Relaxed structures from a DFT study of an O vacancy in a stack of amorphous HfO2 and amorphous SiO2 between TiN(001) electrodes with 1.7 more O per nm²

They can include metastable forms and reference structures, such as a clean host or a free molecule. Learned potentials proposed many of the starting structures, and made any amorphous part.

A periodic cell (Hf35N65O121Si24Ti65), relaxed in HSE06:
310
Lattice="10.79 0 0 0 10.79 0 -0.2897 2.055 31.5144" pbc="T T T"
N 10.575 1.108 0.047
N 1.42 3.563 0.04
N 6.38 0.267 0.076
N 3.918 1.927 0.077
N 5.534 4.407 0.059
N 9.696 5.261 0.119
N 7.182 6.855 0.133
N 0.563 7.714 0.054
N 4.674 8.527 0.098
N 8.856 9.4 0.079
N 2.228 10.217 0.084
Ti 4.326 10.611 0.139
Ti 5.942 2.301 0.214
N 8.041 2.743 0.152
Ti 3.464 4.008 0.193
Ti 1.024 5.682 0.187
Ti 5.075 6.479 0.194
Ti 2.626 8.1 0.184
N 8.469 0.672 2.12
Ti 10.556 1.068 2.109
N 1.808 1.5 2.114
Ti 8.13 2.727 2.148
N 10.126 3.156 2.097
N 3.47 3.977 2.149
N 7.628 4.8 2.129
N 0.972 5.646 2.132
Ti 3.07 6.057 2.123
N 5.138 6.476 2.147
Ti 7.217 6.892 2.122
N 9.283 7.317 2.106
N 2.623 8.149 2.137
N 6.804 8.974 2.116
N 0.141 9.802 2.093
Ti 2.192 10.268 2.14
N 4.306 10.627 2.143
Ti 6.395 0.262 2.167
Ti 3.845 1.883 2.151
N 5.974 2.317 2.156
Ti 1.356 3.493 2.181
Ti 5.623 4.406 2.203
Ti 9.623 5.242 2.179
Ti 0.53 7.774 2.188
Ti 4.735 8.565 2.186
Ti 8.875 9.381 2.154
N 10.534 1.083 4.25
Ti 5.946 2.289 4.215
N 8.046 2.743 4.25
N 1.396 3.561 4.239
Ti 3.444 3.999 4.218
N 9.7 5.225 4.234
Ti 1.01 5.676 4.232
Ti 5.1 6.476 4.193
N 7.216 6.877 4.245
N 0.554 7.734 4.229
Ti 2.621 8.118 4.243
N 4.731 8.546 4.242
N 8.874 9.376 4.218
Ti 4.355 10.643 4.226
N 6.397 11.029 4.239
Ti 8.411 0.674 4.319
Ti 1.854 1.49 4.332
N 3.878 1.915 4.267
Ti 10.124 3.174 4.294
N 5.546 4.4 4.259
Ti 7.633 4.799 4.303
N 3.062 6.064 4.268
Ti 9.301 7.271 4.28
Ti 6.826 8.985 4.288
Ti 0.126 9.782 4.294
N 2.22 10.221 4.26
N 5.971 2.317 6.345
Ti 1.343 3.552 6.319
N 3.463 3.993 6.319
Ti 5.587 4.422 6.298
Ti 9.66 5.233 6.279
N 5.143 6.469 6.315
Ti 0.609 7.751 6.29
N 2.653 8.137 6.338
Ti 4.706 8.503 6.275
N 6.811 8.956 6.342
Ti 8.917 9.37 6.299
N 4.307 10.626 6.339
Ti 6.399 11.038 6.313
N 8.462 0.656 6.38
Ti 10.548 1.058 6.375
N 1.807 1.513 6.381
Ti 3.859 1.964 6.422
Ti 8.053 2.74 6.382
N 10.1 3.151 6.409
N 7.634 4.792 6.384
N 0.983 5.653 6.356
Ti 3.144 6.035 6.418
Ti 7.157 6.845 6.421
N 9.291 7.293 6.399
N 0.163 9.793 6.397
Ti 2.201 10.247 6.371
Ti 6.816 9 8.285
Ti 4.412 10.585 8.298
Ti 8.369 0.614 8.437
Ti 1.804 1.522 8.409
Ti 5.956 2.278 8.421
Ti 10.127 3.235 8.431
N 1.367 3.604 8.431
Ti 3.462 4.007 8.37
N 5.531 4.401 8.355
N 9.699 5.218 8.409
Ti 0.921 5.703 8.409
Ti 5.186 6.474 8.398
N 0.581 7.74 8.415
Ti 2.682 8.189 8.388
N 4.769 8.565 8.354
N 8.872 9.347 8.423
Ti 0.082 9.692 8.445
N 6.38 10.997 8.441
N 3.885 1.897 8.523
Ti 7.63 4.75 8.461
N 3.079 6.085 8.507
Ti 9.341 7.261 8.476
N 10.548 1.065 8.556
N 8.044 2.703 8.584
N 7.235 6.891 8.596
N 2.304 10.222 8.639
O 5.923 2.352 10.427
O 2.92 8.096 10.374
O 0.274 9.855 10.438
O 3.155 4.029 10.51
O 7.612 4.669 10.49
O 1.033 5.815 10.515
O 5.225 6.418 10.511
O 8.456 11.364 10.466
O 1.702 1.884 10.563
O 10.109 3.035 10.591
O 9.219 7.171 10.566
Hf 3.892 2.087 10.67
Hf 3.286 6.136 10.665
Hf 7.222 6.653 10.834
Hf 10.576 0.973 10.966
Hf 7.836 2.647 10.992
Hf 2.184 9.775 11.125
Hf 1.056 3.935 11.325
O 3.919 10.909 11.449
O 6.856 8.573 11.783
Hf 10.559 7.049 12.041
O 1.484 8.187 12.392
Hf 7.985 10.143 12.365
O 9.35 1.29 12.545
O 1.224 11.119 12.472
O 4.21 2.476 12.599
O 10.532 5.008 12.566
O 2.645 5.548 12.564
O 6.77 1.034 12.67
O 9.56 8.793 12.848
O 7.86 3.419 12.898
O 7.355 6.407 12.895
O 1.472 3.139 13.352
Hf 4.846 11.489 13.394
O 5.103 4.814 13.453
O 4.259 7.79 13.465
Hf 6.191 7.935 13.801
Hf 2.432 7.19 13.871
Hf 3.424 4.012 13.968
Hf 6.955 4.787 14.027
Hf 1.737 1.098 14.246
Hf 8.182 1.831 14.214
O -0.022 6.941 14.152
O 3.255 10.397 14.333
O 8.517 10.562 14.367
Hf -0.07 4.552 14.563
O 3.592 2.034 14.765
Hf 10.104 8.856 14.83
O 9.931 2.666 14.907
O 1.94 5.421 14.939
O 0.323 10.677 15.005
O 8.792 5.215 15.156
O 5.904 11.585 15.167
O 8.066 8.202 15.315
O 1.654 8.411 15.422
O 6.901 3.208 15.454
O 6.399 6.255 15.45
O 5.437 8.914 15.707
O 4.189 4.179 15.928
Hf 7.181 10.081 15.905
Hf 3.569 9.343 16.149
O 3.47 7.053 16.244
O 8.248 1.238 16.333
O 1.367 1.944 16.259
Hf 4.818 2.193 16.413
Hf 10.314 11.8 16.549
O 0.205 4.974 16.602
Hf 8.329 6.547 16.569
Hf 1.387 6.669 16.718
O 10.196 7.525 16.721
O 9.36 9.896 16.796
Hf 4.999 5.787 16.854
O 3.583 11.252 16.932
Hf 7.846 2.983 17.384
O 6.202 1.56 17.761
O 9.822 2.632 17.75
O 6.1 4.175 17.783
O 6.71 6.904 17.839
O 6.778 9.688 18.012
Hf 2.167 1.569 18.107
O 8.684 4.982 18.119
O 0.629 10.927 18.092
O 1.378 8.325 18.151
O 3.903 2.72 18.272
Hf 10.224 8.997 18.367
O 3.98 9.08 18.381
Hf -0.019 4.249 18.491
O 1.543 5.733 18.568
O 4.329 6.417 18.653
Hf 5.632 8.078 19.03
O 1.334 3.03 19.123
O 9.038 7.574 19.158
Hf 7.064 11.13 19.343
O 7.615 2.337 19.38
Hf 5.605 3.14 19.397
Hf 2.365 9.204 19.638
O 8.98 10.438 19.868
O 2.732 11.292 19.929
Hf 8.304 5.953 20.017
Hf 2.848 5.835 20.061
O 5.32 12.003 20.173
O 0.38 9.304 20.34
O 10.046 4.812 20.459
O 6.878 4.432 20.559
O 4.447 4.623 20.599
O 6.101 6.815 20.621
O 6.312 9.49 20.58
O 2.992 7.693 20.651
Si 3.929 11.682 20.948
Si 9.988 10.114 21.125
Si 5.759 5.369 21.278
O 1.605 5.213 21.48
O 4.174 10.28 21.716
O -0.173 11.392 21.848
O 3.758 2.171 21.923
Si 0.184 4.595 21.86
O 8.277 6.293 21.943
Si 5.728 9.856 22.055
O 0.318 3.043 22.274
O 9.279 9.195 22.254
O 6.558 11.161 22.56
O 5.627 5.226 22.864
Si 0.426 1.607 22.958
O 10.259 5.264 23.145
O 5.664 8.759 23.227
O 1.961 11.983 23.308
Si 8.826 5.972 23.412
Si 3.365 1.946 23.517
O 6.539 2.842 23.515
O 0.625 8.502 23.596
Si 9.799 8.715 23.726
Si 6.225 12.088 23.875
O 3.188 9.214 24.016
Si 6.349 4.369 24.055
O 4.618 11.907 24.136
O 9.055 7.37 24.183
O 7.798 5.047 24.272
O 10.471 12.221 24.378
O 3.186 3.236 24.46
Si 4.619 8.589 24.457
Si 1.75 8.913 24.692
O 4.326 7.035 24.785
O 9.541 9.842 24.844
O 7.089 11.547 25.087
O 5.386 4.308 25.361
O 1.247 10.255 25.418
Si -0.215 10.958 25.415
O 1.952 7.697 25.746
Si 3.843 3.959 25.777
O 5.138 9.218 25.855
Si 3.286 6.827 26.035
O 2.96 5.275 26.074
Si 7.18 11.605 26.712
O 10.278 11.404 26.905
O 7.888 2.223 27.035
O 3.745 3.16 27.165
O 7.892 10.232 27.196
O 5.648 11.743 27.227
O 4.003 7.404 27.376
Si 4.93 8.745 27.419
O 8.232 4.822 27.652
O 8.695 7.512 27.67
O 1.709 12.453 27.67
O 10.193 3.021 27.887
Si 8.596 3.281 28.045
Si 0.129 12.372 28.042
O 6.33 8.477 28.133
Si 7.917 8.896 28.15
O 4.177 9.903 28.285
Si 2.839 2.565 28.388
Si 8.553 6.138 28.581
Si 4.999 11.281 28.632
O 3.936 12.404 29.215
O 2.1 3.518 29.437
O 8.105 2.931 29.537
O 9.804 5.654 29.509
O 8.647 9.285 29.533
O -0.087 11.783 29.511
O 7.345 6.512 29.6
O 6.218 11.047 29.623
Ti 8.127 2.756 31.348
Ti 1.639 3.563 31.292
Ti 9.907 5.283 31.323
Ti 8.972 9.315 31.337
Ti -0.154 11.837 31.343
Ti 7.273 6.807 31.395
N 2.762 8.117 31.481
Ti 6.515 11.082 31.452

A periodic cell (Hf35N65O121Si24Ti65), relaxed in HSE06:
310
Lattice="10.79 0 0 0 10.79 0 -0.2897 2.055 31.5144" pbc="T T T"
N 10.549 1.128 0.045
N 1.417 3.574 0.046
N 6.361 0.286 0.079
N 3.905 1.941 0.077
N 8.043 2.756 0.146
N 5.525 4.424 0.063
N 9.684 5.283 0.126
N 7.176 6.859 0.136
N 0.551 7.727 0.064
N 4.657 8.549 0.103
N 8.855 9.416 0.074
N 2.238 10.241 0.105
Ti 4.313 10.612 0.132
Ti 5.936 2.305 0.221
Ti 3.456 4.038 0.192
Ti 1.02 5.698 0.192
Ti 5.059 6.5 0.196
Ti 2.621 8.117 0.193
N 8.452 0.69 2.131
Ti 10.545 1.084 2.126
N 1.797 1.519 2.117
Ti 8.096 2.748 2.136
N 10.113 3.176 2.099
N 7.617 4.816 2.127
N 0.959 5.662 2.136
Ti 3.049 6.071 2.121
Ti 7.223 6.907 2.134
N 9.273 7.337 2.11
N 2.612 8.166 2.142
N 6.793 8.991 2.107
N 0.131 9.824 2.087
N 4.302 10.644 2.148
Ti 6.396 0.29 2.178
Ti 3.847 1.904 2.153
N 5.962 2.341 2.163
Ti 1.347 3.506 2.179
N 3.461 3.998 2.151
Ti 5.612 4.427 2.206
Ti 9.614 5.257 2.169
N 5.128 6.498 2.151
Ti 0.502 7.798 2.191
Ti 4.742 8.588 2.195
Ti 8.846 9.397 2.165
Ti 2.183 10.296 2.154
N 10.52 1.109 4.247
Ti 5.943 2.296 4.204
N 1.383 3.581 4.232
Ti 3.44 4.029 4.232
N 9.684 5.244 4.229
Ti 1.013 5.684 4.223
Ti 5.077 6.514 4.205
N 7.203 6.904 4.247
N 0.544 7.752 4.227
Ti 6.816 9.022 4.24
N 8.865 9.404 4.229
Ti 8.398 0.708 4.337
Ti 1.839 1.525 4.327
N 3.861 1.933 4.276
N 8.032 2.763 4.254
Ti 10.105 3.183 4.294
N 5.531 4.42 4.253
Ti 7.603 4.804 4.305
N 3.052 6.085 4.269
Ti 9.297 7.297 4.297
Ti 2.602 8.129 4.253
N 4.711 8.571 4.255
Ti 0.113 9.822 4.268
N 2.211 10.244 4.262
Ti 4.333 10.651 4.271
N 6.378 11.048 4.256
N 5.948 2.336 6.343
Ti 1.339 3.566 6.312
N 3.449 4.014 6.319
Ti 5.566 4.446 6.292
Ti 9.643 5.264 6.279
N 0.969 5.676 6.348
N 5.126 6.499 6.309
Ti 0.576 7.779 6.28
N 2.645 8.163 6.341
Ti 4.733 8.552 6.303
Ti 8.873 9.378 6.303
Ti 6.371 11.035 6.338
N 8.442 0.68 6.376
Ti 10.536 1.073 6.352
N 1.794 1.529 6.382
Ti 3.858 1.962 6.436
Ti 8.011 2.779 6.406
N 10.081 3.174 6.396
N 7.61 4.833 6.368
Ti 3.118 6.077 6.423
Ti 7.148 6.888 6.4
N 9.275 7.319 6.386
N 6.8 8.99 6.398
N 0.14 9.816 6.394
Ti 2.205 10.263 6.378
N 4.295 10.643 6.365
N 5.51 4.426 8.347
Ti 4.396 10.575 8.346
Ti 8.376 0.667 8.418
Ti 1.759 1.571 8.411
Ti 5.909 2.316 8.417
Ti 10.116 3.261 8.407
N 1.348 3.621 8.431
Ti 3.439 4.038 8.356
Ti 7.588 4.768 8.413
N 9.686 5.237 8.388
Ti 0.924 5.697 8.4
Ti 5.133 6.531 8.383
Ti 9.362 7.283 8.435
N 0.567 7.761 8.413
Ti 2.615 8.155 8.389
N 4.757 8.582 8.372
N 8.886 9.389 8.394
Ti 0.063 9.751 8.446
N 10.533 1.099 8.525
N 3.843 1.921 8.532
N 3.052 6.095 8.509
N 7.22 6.907 8.517
Ti 6.843 9.064 8.524
N 6.358 11.051 8.469
N 8.013 2.756 8.585
N 2.265 10.235 8.671
O 2.875 8.081 10.394
O 0.195 9.896 10.434
O 8.492 0.714 10.452
O 5.837 2.463 10.464
O 3.125 4.024 10.544
O 7.576 4.782 10.452
O 1.007 5.799 10.53
O 5.18 6.468 10.505
O 9.23 7.12 10.501
O 1.656 1.91 10.573
O 10.09 3.051 10.643
Hf 3.252 6.118 10.646
O 7.105 8.915 10.592
Hf 3.852 2.093 10.67
Hf 7.166 6.799 10.686
Hf 7.781 2.791 10.848
Hf 10.561 0.997 11.04
Hf 2.156 9.808 11.009
O 3.959 10.835 11.214
Hf 1.032 3.934 11.359
Hf 10.488 7.053 11.996
Hf 7.906 10.093 12.044
O 1.385 8.175 12.359
O 6.775 1.019 12.496
O 1.297 11.096 12.469
O 10.488 5.038 12.59
O 2.638 5.527 12.595
O 9.414 1.088 12.685
O 3.866 2.141 12.725
O 9.377 8.774 12.731
O 7.912 3.44 12.796
O 7.142 6.654 12.799
O 5.083 4.485 13.149
Hf 4.925 11.199 13.198
O 1.404 3.164 13.42
O 4.195 7.788 13.725
Hf 6.84 4.846 13.789
Hf 2.336 7.186 13.805
Hf 3.386 3.921 13.963
Hf 8.046 1.74 14.053
Hf 6.128 7.953 14.099
O 10.543 6.968 14.155
Hf 1.822 1.066 14.27
O 3.329 10.395 14.274
O 8.243 10.403 14.394
Hf -0.122 4.749 14.584
Hf 9.822 8.975 14.731
O 5.947 11.64 14.936
O 9.677 2.966 15.009
O 1.837 5.495 15.003
O 0.205 10.721 14.983
O 3.512 2.113 15.074
O 6.785 3.243 15.149
O 6.082 6.209 15.181
O 8.57 5.216 15.448
O 1.763 8.38 15.366
O 8.023 8.13 15.454
O 5.539 9.102 15.707
O 4.242 4.268 15.806
Hf 3.55 9.235 16.06
O 8.212 1.463 16.186
O 1.279 1.989 16.204
Hf 7.142 10.332 16.247
Hf 5.119 2.308 16.255
Hf 10.258 1.109 16.543
O 3.518 7.068 16.467
Hf 8.243 3.524 16.701
O -0.014 5.319 16.706
O 10.336 7.908 16.674
Hf 5.036 5.755 16.834
Hf 1.426 6.822 16.787
Hf 8.633 6.736 16.88
O 9.176 10.118 16.958
O 3.17 10.873 16.97
O 6.259 3.893 17.5
O 6.129 11.629 17.526
O 9.879 2.785 17.691
O 6.736 6.784 17.686
Hf 2.252 1.567 17.974
O 4.11 2.55 18.091
O 6.967 9.356 18.145
O 0.517 11.059 18.103
O 8.697 4.982 18.224
O 1.481 8.45 18.181
Hf 10.316 9.218 18.398
O 4.149 8.985 18.544
Hf 0.079 4.301 18.557
O 1.626 5.778 18.588
O 4.48 6.229 18.731
O 1.498 3.108 19.034
O 9.141 7.462 18.957
Hf 5.75 7.944 19.062
O 7.546 2.106 19.249
Hf 5.838 3.063 19.297
Hf 7.039 10.99 19.345
Hf 2.532 9.167 19.711
O 9.015 10.319 19.931
O 2.737 11.314 19.877
Hf 2.957 5.72 20.081
Hf 8.425 5.922 20.098
O 5.326 12.005 20.147
O 0.46 9.3 20.374
O 7.05 4.327 20.532
O 10.165 4.78 20.516
O 4.597 4.486 20.6
O 6.317 6.673 20.613
O 6.306 9.39 20.631
O 3.059 7.565 20.684
Si 3.926 11.698 20.905
Si 10.034 10.034 21.187
Si 5.896 5.23 21.264
O 1.728 5.096 21.531
O 4.142 10.257 21.652
O 3.743 2.132 21.94
Si 0.295 4.53 21.928
O -0.187 11.326 21.932
O 8.42 6.233 22.017
Si 5.686 9.82 22.06
O 0.354 2.968 22.302
O 9.332 9.081 22.293
O 6.529 11.12 22.554
O 5.76 5.169 22.854
Si 0.442 1.544 23.017
O 10.378 5.2 23.221
O 5.635 8.735 23.24
O 1.975 11.921 23.363
Si 3.373 1.902 23.53
O 6.584 2.784 23.529
Si 8.934 5.893 23.494
O 0.663 8.458 23.649
Si 9.839 8.649 23.783
Si 6.233 12.038 23.88
Si 6.421 4.308 24.076
O 3.197 9.2 24.061
O 4.628 11.868 24.149
O 7.885 4.957 24.316
O 9.131 7.292 24.271
O 10.488 12.186 24.44
O 3.208 3.202 24.467
Si 4.624 8.565 24.491
O 4.345 7.008 24.811
Si 1.772 8.884 24.752
O 9.56 9.797 24.875
O 7.092 11.492 25.093
O 5.421 4.27 25.355
O 1.254 10.214 25.484
Si -0.209 10.916 25.468
Si 3.875 3.923 25.777
O 1.983 7.666 25.8
O 5.152 9.191 25.885
O 2.996 5.239 26.087
Si 3.317 6.792 26.07
Si 7.177 11.585 26.718
O 7.879 2.213 27.02
O 10.275 11.368 26.954
O 3.771 3.128 27.168
O 7.897 10.219 27.204
O 5.648 11.72 27.238
O 4.035 7.368 27.41
Si 4.941 8.725 27.45
O 8.23 4.817 27.652
O 8.701 7.505 27.679
O 1.706 12.455 27.668
O 10.183 3.01 27.88
Si 8.587 3.271 28.034
Si 0.131 12.369 28.061
O 6.342 8.472 28.164
Si 7.926 8.888 28.16
O 4.182 9.884 28.308
Si 2.845 2.555 28.388
Si 8.551 6.129 28.588
Si 5.004 11.267 28.65
O 3.931 12.389 29.225
O 2.108 3.517 29.432
O 8.089 2.923 29.525
O 9.798 5.648 29.52
O 8.662 9.289 29.536
O -0.07 11.805 29.538
O 7.341 6.511 29.602
O 6.22 11.047 29.643
Ti 8.128 2.771 31.334
Ti 1.651 3.588 31.289
Ti 9.885 5.27 31.336
Ti 8.969 9.333 31.334
Ti 7.257 6.833 31.392
Ti -0.187 11.864 31.372
N 2.756 8.136 31.479
Ti 6.509 11.106 31.486

A periodic cell (Hf35N65O121Si24Ti65, net moment 1 μB), relaxed in HSE06:
310
Lattice="10.79 0 0 0 10.79 0 -0.2897 2.055 31.5144" pbc="T T T"
N 10.545 1.152 0.034
N 1.416 3.606 0.029
N 5.524 4.455 0.045
N 6.359 0.317 0.062
N 3.903 1.973 0.055
N 8.044 2.786 0.129
N 9.684 5.306 0.106
N 7.174 6.889 0.114
N 0.552 7.758 0.051
N 4.658 8.579 0.083
N 8.857 9.449 0.06
N 2.236 10.273 0.094
Ti 4.319 10.639 0.114
Ti 5.931 2.339 0.202
Ti 3.453 4.075 0.172
Ti 1.016 5.725 0.173
Ti 5.064 6.533 0.179
Ti 2.617 8.146 0.178
N 8.45 0.723 2.113
Ti 10.541 1.117 2.109
N 1.797 1.552 2.098
Ti 3.851 1.936 2.132
N 5.961 2.374 2.143
Ti 8.089 2.781 2.115
N 10.111 3.207 2.082
N 3.459 4.031 2.129
N 7.615 4.849 2.108
N 0.958 5.695 2.117
Ti 3.049 6.106 2.103
N 5.126 6.531 2.131
Ti 7.218 6.936 2.114
N 9.269 7.368 2.087
N 2.612 8.2 2.126
N 6.793 9.023 2.092
Ti 8.842 9.423 2.149
N 0.129 9.856 2.078
Ti 2.178 10.325 2.132
N 4.3 10.678 2.128
Ti 6.399 0.326 2.162
Ti 1.346 3.54 2.162
Ti 5.612 4.46 2.188
Ti 9.612 5.288 2.159
Ti 0.503 7.833 2.176
Ti 4.741 8.625 2.178
N 6.374 0.294 4.235
N 10.519 1.143 4.228
Ti 5.94 2.333 4.181
N 8.031 2.799 4.239
N 1.378 3.616 4.209
Ti 3.43 4.063 4.215
N 5.529 4.456 4.233
N 9.682 5.281 4.21
Ti 1.009 5.708 4.213
Ti 5.08 6.546 4.175
N 7.198 6.937 4.23
N 0.545 7.789 4.211
Ti 2.606 8.164 4.225
N 4.706 8.606 4.236
Ti 6.802 9.054 4.226
N 8.866 9.441 4.213
N 2.207 10.281 4.242
Ti 8.402 0.735 4.314
Ti 1.833 1.569 4.306
N 3.858 1.969 4.255
Ti 10.106 3.218 4.275
Ti 7.606 4.846 4.284
N 3.05 6.12 4.251
Ti 9.288 7.34 4.261
Ti 0.123 9.866 4.275
Ti 4.322 10.687 4.252
Ti 10.517 1.106 6.329
N 5.945 2.376 6.314
Ti 1.341 3.615 6.291
N 3.447 4.056 6.295
Ti 5.561 4.48 6.27
N 7.606 4.873 6.338
Ti 9.636 5.305 6.252
N 0.966 5.714 6.326
N 5.124 6.539 6.29
Ti 0.573 7.816 6.266
N 2.642 8.201 6.321
Ti 4.721 8.59 6.273
Ti 8.884 9.414 6.29
N 4.3 10.68 6.334
Ti 6.382 11.076 6.314
N 8.437 0.719 6.357
N 1.793 1.565 6.363
Ti 3.876 2.001 6.415
Ti 7.995 2.821 6.41
N 10.077 3.213 6.372
Ti 3.115 6.132 6.404
Ti 7.144 6.923 6.392
N 9.271 7.358 6.369
N 6.797 9.026 6.372
N 0.134 9.855 6.374
Ti 2.198 10.284 6.377
Ti 3.435 4.075 8.327
N 5.509 4.467 8.333
Ti 4.388 10.618 8.302
Ti 8.377 0.682 8.393
Ti 1.742 1.624 8.387
Ti 5.911 2.354 8.394
Ti 10.117 3.298 8.369
N 1.343 3.661 8.418
Ti 7.587 4.842 8.378
N 9.681 5.282 8.367
Ti 0.91 5.733 8.365
Ti 5.133 6.569 8.369
Ti 9.351 7.338 8.419
N 0.568 7.8 8.4
Ti 2.632 8.198 8.376
N 4.747 8.62 8.35
N 8.879 9.425 8.386
Ti 0.083 9.789 8.418
N 6.353 11.09 8.442
N 10.527 1.142 8.529
N 3.834 1.961 8.483
N 8.019 2.798 8.546
N 3.046 6.136 8.482
N 7.218 6.955 8.509
Ti 6.826 9.094 8.459
N 2.273 10.284 8.703
O 2.886 8.131 10.403
O 0.18 9.933 10.437
O 8.478 0.734 10.458
O 5.854 2.47 10.473
O 3.125 4.065 10.497
O 7.58 4.855 10.458
O 0.998 5.829 10.523
O 5.174 6.502 10.509
O 9.224 7.171 10.49
O 1.645 1.955 10.565
Hf 3.861 2.132 10.596
Hf 3.246 6.154 10.599
O 7.057 8.96 10.632
Hf 7.799 2.894 10.718
O 10.082 3.084 10.654
Hf 7.151 6.863 10.668
Hf 10.548 1.029 11.01
Hf 2.16 9.861 10.977
Hf 1.042 3.958 11.324
O 3.915 10.931 11.358
Hf 10.497 7.06 11.963
Hf 7.942 10.131 11.998
O 1.38 8.211 12.35
O 1.239 11.168 12.463
O 3.822 2.376 12.63
O 10.476 5.042 12.57
O 2.647 5.555 12.584
O 6.646 11.609 12.599
O 9.366 0.989 12.694
O 9.381 8.765 12.722
O 7.832 3.328 12.76
O 7.157 6.647 12.817
O 5.082 4.561 13.222
Hf 4.719 11.509 13.316
O 1.366 3.21 13.492
Hf 6.887 4.813 13.758
Hf 2.332 7.215 13.777
O 4.199 7.864 13.864
Hf 8.011 1.672 14.038
Hf 3.374 3.987 13.986
O 10.582 6.965 14.137
Hf 6.196 7.877 14.208
O 3.225 10.401 14.223
Hf 1.711 1.078 14.267
O 8.145 10.292 14.403
Hf -0.079 4.723 14.55
Hf 9.798 8.922 14.71
O 3.626 2.023 14.905
O 9.686 2.963 14.978
O 1.883 5.51 14.998
O 0.143 10.696 14.981
O 5.93 11.618 15.027
O 6.782 3.218 15.143
O 6.063 6.153 15.19
O 8.568 5.199 15.423
O 1.77 8.355 15.383
O 8.048 8.033 15.46
O 5.591 9.099 15.74
O 4.191 4.2 15.882
Hf 3.581 9.216 15.94
O 8.252 1.427 16.142
O 1.324 1.905 16.227
Hf 5.131 2.285 16.303
Hf 7.148 10.346 16.319
O 3.559 7.079 16.521
Hf 8.278 3.507 16.642
Hf 10.272 11.841 16.593
O 0.003 5.294 16.691
O 10.355 7.884 16.693
Hf 1.461 6.805 16.802
Hf 5.033 5.712 16.874
Hf 8.674 6.684 16.908
O 3.282 10.831 16.944
O 9.163 10.094 17.029
O 6.294 3.819 17.521
O 6.216 11.685 17.612
O 9.879 2.74 17.677
O 6.747 6.737 17.68
Hf 2.293 1.452 18.019
O 4.118 2.478 18.119
O 0.545 10.979 18.122
O 8.72 4.93 18.209
O 1.495 8.373 18.25
O 6.95 9.33 18.178
Hf 10.336 9.152 18.438
Hf 0.106 4.247 18.541
O 1.663 5.693 18.576
O 4.172 8.944 18.724
O 4.498 6.17 18.763
O 1.501 3.021 19.006
O 9.146 7.403 18.969
Hf 5.776 7.889 19.096
Hf 5.901 2.955 19.317
O 7.607 2.012 19.425
Hf 7.074 10.913 19.438
Hf 2.538 9.046 19.818
O 2.725 11.228 19.91
O 9.034 10.233 19.977
Hf 2.973 5.599 20.092
Hf 8.445 5.851 20.108
O 5.321 11.916 20.169
O 0.452 9.191 20.423
O 7.082 4.265 20.54
O 10.187 4.715 20.503
O 4.634 4.386 20.596
O 6.343 6.6 20.62
O 6.344 9.306 20.691
O 3.024 7.415 20.761
Si 3.923 11.614 20.927
Si 10.041 9.94 21.239
Si 5.915 5.157 21.263
O 1.75 4.943 21.529
O 4.141 10.167 21.671
Si 0.296 4.439 21.925
O 3.728 2.053 21.951
O 8.456 6.181 22.02
O -0.141 11.22 21.964
Si 5.69 9.752 22.095
O 0.284 2.878 22.299
O 9.317 9.014 22.349
O 6.515 11.07 22.568
O 5.771 5.129 22.852
Si 0.425 12.265 23.045
O 10.405 5.139 23.215
O 5.641 8.685 23.286
O 1.961 11.905 23.421
Si 3.37 1.868 23.549
O 6.559 2.741 23.517
Si 8.959 5.824 23.499
O 0.663 8.406 23.685
Si 9.838 8.578 23.834
Si 6.22 11.997 23.888
Si 6.425 4.263 24.075
O 3.191 9.159 24.087
O 4.618 11.823 24.168
O 7.904 4.881 24.302
O 9.148 7.207 24.304
O 3.231 3.19 24.458
Si 4.619 8.53 24.53
O 10.447 12.111 24.45
Si 1.769 8.843 24.787
O 4.349 6.975 24.854
O 9.551 9.717 24.932
O 7.092 11.472 25.097
O 5.435 4.247 25.36
O 1.243 10.174 25.511
Si -0.228 10.86 25.498
Si 3.888 3.902 25.779
O 1.985 7.634 25.842
O 5.138 9.173 25.916
O 3.004 5.21 26.111
Si 3.321 6.763 26.113
Si 7.161 11.583 26.723
O 7.854 2.218 27.015
O 10.265 11.344 26.973
O 3.782 3.098 27.161
O 7.885 10.221 27.207
O 5.626 11.708 27.227
O 4.038 7.349 27.45
Si 4.936 8.713 27.484
O 8.228 4.827 27.631
O 8.696 7.516 27.665
O 1.697 12.461 27.651
O 10.171 3.01 27.842
Si 8.578 3.28 28.016
Si 0.123 12.376 28.05
O 6.341 8.479 28.191
Si 7.926 8.895 28.167
O 4.174 9.876 28.333
Si 2.837 2.554 28.38
Si 8.551 6.137 28.572
Si 4.995 11.268 28.651
O 3.918 12.388 29.223
O 2.104 3.529 29.412
O 8.091 2.945 29.511
O 9.801 5.661 29.5
O 8.674 9.303 29.529
O -0.071 11.833 29.533
O 7.342 6.521 29.586
O 6.227 11.073 29.627
Ti 8.126 2.799 31.323
Ti 1.656 3.615 31.277
Ti 9.884 5.304 31.322
Ti 8.97 9.359 31.334
Ti 7.261 6.862 31.373
Ti -0.196 11.896 31.361
N 2.753 8.167 31.46
Ti 6.506 11.132 31.473
